Relaxed structures: I4/mmm SrO2(001) on Fm-3m BaS(100)

8 cells of SrO2(001) on 5 of BaS(100), with [1-10] along [01-3]; the film is strained by +1.1% and +1.1% in the plane and −0.3% along its normal. The learned potential PET-MAD placed the film on the substrate, for up to three pairs of terminations. DFT then relaxed up to 6 Å on each side of the interface, with the rest of the substrate held and the rest of the film rigid, and the same atoms of each slab alone.

The interface (30 Ba, 96 O, 30 S and 48 Sr atoms), relaxed in r2SCAN+rVV10:
204
Lattice="4.517 9.034 0 -9.034 4.517 0 0 0 50.4" pbc="T T F"
Ba -2.255 2.259 6.845
Ba -6.772 6.776 6.845
Ba -2.255 6.776 6.845
Ba 2.262 6.776 6.845
Ba -2.255 11.293 6.845
S -9.032 4.519 6.851
S -4.515 4.519 6.851
S 0.002 4.519 6.851
S -4.515 9.036 6.851
S 0.002 9.036 6.851
S -2.257 2.264 9.976
Ba -9.03 4.521 9.985
Ba -4.513 4.521 9.985
Ba 0.004 4.521 9.985
S -6.774 6.781 9.976
S -2.257 6.781 9.976
S 2.26 6.781 9.976
Ba -4.513 9.038 9.985
Ba 0.004 9.038 9.985
S -2.257 11.298 9.976
S 0 0 13.193
Ba -2.259 2.259 13.193
S -4.517 4.517 13.193
S 0 4.517 13.193
Ba -6.775 6.776 13.193
Ba -2.259 6.776 13.193
Ba 2.259 6.776 13.193
S -4.517 9.034 13.193
S 0 9.034 13.193
Ba -2.258 11.293 13.193
Ba 0 0 16.387
S -2.259 2.259 16.387
Ba -4.517 4.517 16.387
Ba 0 4.517 16.387
S -6.775 6.776 16.387
S -2.259 6.776 16.387
S 2.259 6.776 16.387
Ba -4.517 9.034 16.387
Ba 0 9.034 16.387
S -2.258 11.293 16.387
Ba -2.255 2.25 19.597
S -9.025 4.515 19.579
S -4.511 4.521 19.604
S -0.008 4.508 19.582
Ba -6.772 6.779 19.592
Ba -2.266 6.78 19.587
Ba 2.255 6.769 19.588
S -4.522 9.043 19.605
S 0.004 9.031 19.616
Ba -2.249 11.295 19.59
Ba -8.983 4.492 22.728
Ba -0.047 4.481 22.736
S 2.224 6.748 22.74
S -2.303 6.797 22.72
Ba 0.012 9.011 22.744
S -2.202 11.341 22.735
S -2.213 2.19 22.774
Ba -4.492 4.552 22.771
S -6.792 6.802 22.77
Ba -4.554 9.082 22.771
O -0.136 3.813 25.361
O -8.332 4.682 25.356
O -4.736 5.629 25.4
O -5.624 9.154 25.403
O -3.639 2.458 25.531
O 1.989 8.118 25.537
O -1.319 7.001 25.589
O -2.481 10.316 25.583
Sr -6.959 6.942 25.88
Sr -1.436 1.379 26.149
Sr -5.926 3.493 26.262
Sr -2.451 4.728 26.298
Sr 0.969 5.92 26.286
Sr -4.757 11.465 26.297
Sr -3.525 8.035 26.357
Sr -0.237 9.246 26.476
O -0.196 3.549 26.833
O -8.118 4.721 26.837
O -4.731 5.812 26.887
O -5.871 9.187 26.882
O -3.715 2.517 27.037
O 2.066 8.24 27.04
O -1.217 6.949 27.097
O -2.548 10.255 27.092
O -1.331 1.375 28.8
O -5.929 3.602 28.807
O -2.462 4.708 28.808
O 0.973 5.816 28.808
O -6.996 6.963 28.793
O -3.634 8.027 28.815
O -0.22 9.254 28.831
O -4.756 11.49 28.807
Sr -0.186 3.58 29.522
Sr -8.139 4.737 29.518
Sr -4.764 5.817 29.529
Sr -5.856 9.195 29.533
Sr -3.594 2.465 29.557
Sr -1.341 6.954 29.581
Sr 2.055 8.105 29.561
Sr -2.489 10.364 29.578
O -1.341 1.32 30.293
O -5.858 3.578 30.293
O -2.47 4.707 30.293
O 0.917 5.837 30.293
O -6.987 6.966 30.293
O -3.6 8.095 30.293
O -0.212 9.224 30.293
O -4.729 11.483 30.293
O -3.6 2.449 32.104
O -0.212 3.578 32.104
O -8.117 4.708 32.104
O -4.729 5.837 32.104
O -1.341 6.966 32.104
O 2.047 8.095 32.104
O -5.858 9.225 32.104
O -2.47 10.354 32.104
Sr -1.341 1.32 32.853
Sr -5.858 3.579 32.853
Sr -2.47 4.708 32.853
Sr 0.918 5.837 32.853
Sr -6.987 6.966 32.853
Sr -3.599 8.095 32.853
Sr -0.212 9.225 32.853
Sr -4.729 11.483 32.853
O -3.6 2.449 33.602
O -0.212 3.578 33.602
O -8.117 4.707 33.602
O -4.729 5.837 33.602
O -1.341 6.966 33.602
O 2.046 8.095 33.602
O -5.858 9.224 33.602
O -2.47 10.354 33.602
O -1.341 1.32 35.413
O -5.858 3.578 35.413
O -2.47 4.708 35.413
O 0.917 5.837 35.413
O -6.987 6.966 35.413
O -3.6 8.095 35.413
O -0.212 9.225 35.413
O -4.729 11.483 35.413
Sr -3.599 2.449 36.162
Sr -0.212 3.579 36.162
Sr -8.116 4.708 36.162
Sr -4.729 5.837 36.162
Sr -1.341 6.966 36.162
Sr 2.047 8.095 36.162
Sr -5.858 9.225 36.162
Sr -2.47 10.354 36.162
O -1.341 1.32 36.911
O -5.858 3.578 36.911
O -2.47 4.707 36.911
O 0.917 5.837 36.911
O -6.987 6.966 36.911
O -3.6 8.095 36.911
O -0.212 9.224 36.911
O -4.729 11.483 36.911
O -3.6 2.449 38.722
O -0.212 3.578 38.722
O -8.117 4.708 38.722
O -4.729 5.837 38.722
O -1.341 6.966 38.722
O 2.047 8.095 38.722
O -5.858 9.225 38.722
O -2.47 10.354 38.722
Sr -1.351 1.32 39.462
Sr -5.868 3.578 39.462
Sr -2.48 4.707 39.462
Sr 0.907 5.837 39.462
Sr -6.997 6.966 39.462
Sr -3.61 8.095 39.462
Sr -0.222 9.224 39.462
Sr -4.739 11.483 39.462
O -3.614 2.451 40.212
O -0.227 3.58 40.212
O -8.132 4.71 40.212
O -4.744 5.839 40.212
O -1.356 6.968 40.212
O 2.032 8.098 40.212
O -5.873 9.227 40.212
O -2.485 10.356 40.212
O -1.346 1.315 42.034
O -5.863 3.574 42.034
O -2.476 4.703 42.034
O 0.912 5.832 42.034
O -6.992 6.962 42.034
O -3.605 8.091 42.034
O -0.217 9.22 42.034
O -4.734 11.479 42.034
Sr -3.608 2.441 42.744
Sr -0.22 3.57 42.744
Sr -8.125 4.699 42.744
Sr -4.737 5.829 42.744
Sr -1.349 6.958 42.744
Sr 2.038 8.087 42.744
Sr -5.866 9.216 42.744
Sr -2.478 10.346 42.744
O -1.352 1.31 43.541
O -5.869 3.568 43.541
O -2.481 4.697 43.541
O 0.907 5.827 43.541
O -6.998 6.956 43.541
O -3.61 8.085 43.541
O -0.223 9.214 43.541
O -4.74 11.473 43.541

The strained slab of I4/mmm SrO2(001) alone (96 O and 48 Sr atoms), relaxed in r2SCAN+rVV10:
144
Lattice="4.517 9.034 0 -9.034 4.517 0 0 0 32" pbc="T T F"
O -3.605 2.447 6.984
O -0.215 3.572 6.985
O -8.118 4.702 6.985
O -4.732 5.836 6.985
O -1.343 6.96 6.985
O 2.043 8.094 6.984
O -5.863 9.223 6.985
O -2.474 10.347 6.984
Sr -1.343 1.316 7.784
Sr -5.86 3.575 7.784
Sr -2.473 4.704 7.784
Sr 0.915 5.833 7.784
Sr -6.99 6.963 7.784
Sr -3.602 8.092 7.784
Sr -0.214 9.221 7.784
Sr -4.731 11.479 7.784
O -3.601 2.445 8.486
O -0.214 3.578 8.486
O -8.121 4.707 8.486
O -4.731 5.832 8.486
O -1.345 6.965 8.485
O 2.044 8.091 8.486
O -5.859 9.22 8.486
O -2.473 10.354 8.486
O -1.35 1.325 10.302
O -5.866 3.583 10.302
O -2.479 4.713 10.302
O 0.909 5.842 10.302
O -6.996 6.971 10.302
O -3.608 8.101 10.302
O -0.221 9.229 10.302
O -4.737 11.488 10.302
Sr -3.602 2.45 11.038
Sr -0.214 3.578 11.039
Sr -8.119 4.707 11.038
Sr -4.731 5.837 11.039
Sr -1.343 6.966 11.038
Sr 2.044 8.096 11.039
Sr -5.861 9.225 11.038
Sr -2.472 10.354 11.039
O -1.337 1.317 11.786
O -5.854 3.575 11.786
O -2.467 4.705 11.786
O 0.921 5.834 11.786
O -6.984 6.963 11.786
O -3.596 8.092 11.786
O -0.208 9.222 11.786
O -4.725 11.48 11.786
O -3.596 2.446 13.597
O -0.208 3.575 13.597
O -8.113 4.705 13.597
O -4.725 5.834 13.597
O -1.337 6.963 13.597
O 2.05 8.093 13.597
O -5.854 9.222 13.597
O -2.467 10.351 13.597
Sr -1.337 1.317 14.346
Sr -5.854 3.576 14.346
Sr -2.466 4.705 14.346
Sr 0.921 5.834 14.346
Sr -6.983 6.964 14.346
Sr -3.596 8.093 14.346
Sr -0.208 9.222 14.346
Sr -4.725 11.481 14.346
O -3.596 2.446 15.095
O -0.208 3.575 15.095
O -8.113 4.705 15.095
O -4.725 5.834 15.095
O -1.337 6.963 15.095
O 2.05 8.092 15.095
O -5.854 9.222 15.095
O -2.467 10.351 15.095
O -1.337 1.317 16.906
O -5.854 3.575 16.906
O -2.467 4.705 16.906
O 0.921 5.834 16.906
O -6.984 6.963 16.906
O -3.596 8.092 16.906
O -0.208 9.222 16.906
O -4.725 11.48 16.906
Sr -3.596 2.446 17.655
Sr -0.208 3.576 17.655
Sr -8.113 4.705 17.655
Sr -4.725 5.834 17.655
Sr -1.337 6.964 17.655
Sr 2.051 8.093 17.655
Sr -5.854 9.222 17.655
Sr -2.466 10.351 17.655
O -1.337 1.317 18.404
O -5.854 3.575 18.404
O -2.467 4.705 18.404
O 0.921 5.834 18.404
O -6.984 6.963 18.404
O -3.596 8.092 18.404
O -0.208 9.222 18.404
O -4.725 11.48 18.404
O -3.596 2.446 20.215
O -0.208 3.575 20.215
O -8.113 4.705 20.215
O -4.725 5.834 20.215
O -1.337 6.963 20.215
O 2.05 8.093 20.215
O -5.854 9.222 20.215
O -2.467 10.351 20.215
Sr -1.347 1.317 20.954
Sr -5.864 3.575 20.954
Sr -2.477 4.705 20.954
Sr 0.911 5.834 20.954
Sr -6.994 6.963 20.954
Sr -3.606 8.092 20.954
Sr -0.218 9.222 20.954
Sr -4.735 11.48 20.954
O -3.611 2.449 21.704
O -0.223 3.578 21.704
O -8.128 4.707 21.704
O -4.74 5.836 21.704
O -1.352 6.966 21.704
O 2.035 8.095 21.704
O -5.869 9.224 21.704
O -2.482 10.353 21.704
O -1.343 1.313 23.526
O -5.86 3.571 23.526
O -2.472 4.7 23.526
O 0.916 5.83 23.526
O -6.989 6.959 23.526
O -3.601 8.088 23.526
O -0.213 9.217 23.526
O -4.73 11.476 23.526
Sr -3.604 2.438 24.236
Sr -0.216 3.567 24.236
Sr -8.121 4.697 24.236
Sr -4.733 5.826 24.236
Sr -1.346 6.955 24.236
Sr 2.042 8.084 24.236
Sr -5.863 9.213 24.236
Sr -2.475 10.343 24.236
O -1.348 1.307 25.033
O -5.865 3.565 25.033
O -2.477 4.695 25.033
O 0.91 5.824 25.033
O -6.994 6.953 25.033
O -3.607 8.082 25.033
O -0.219 9.212 25.033
O -4.736 11.47 25.033
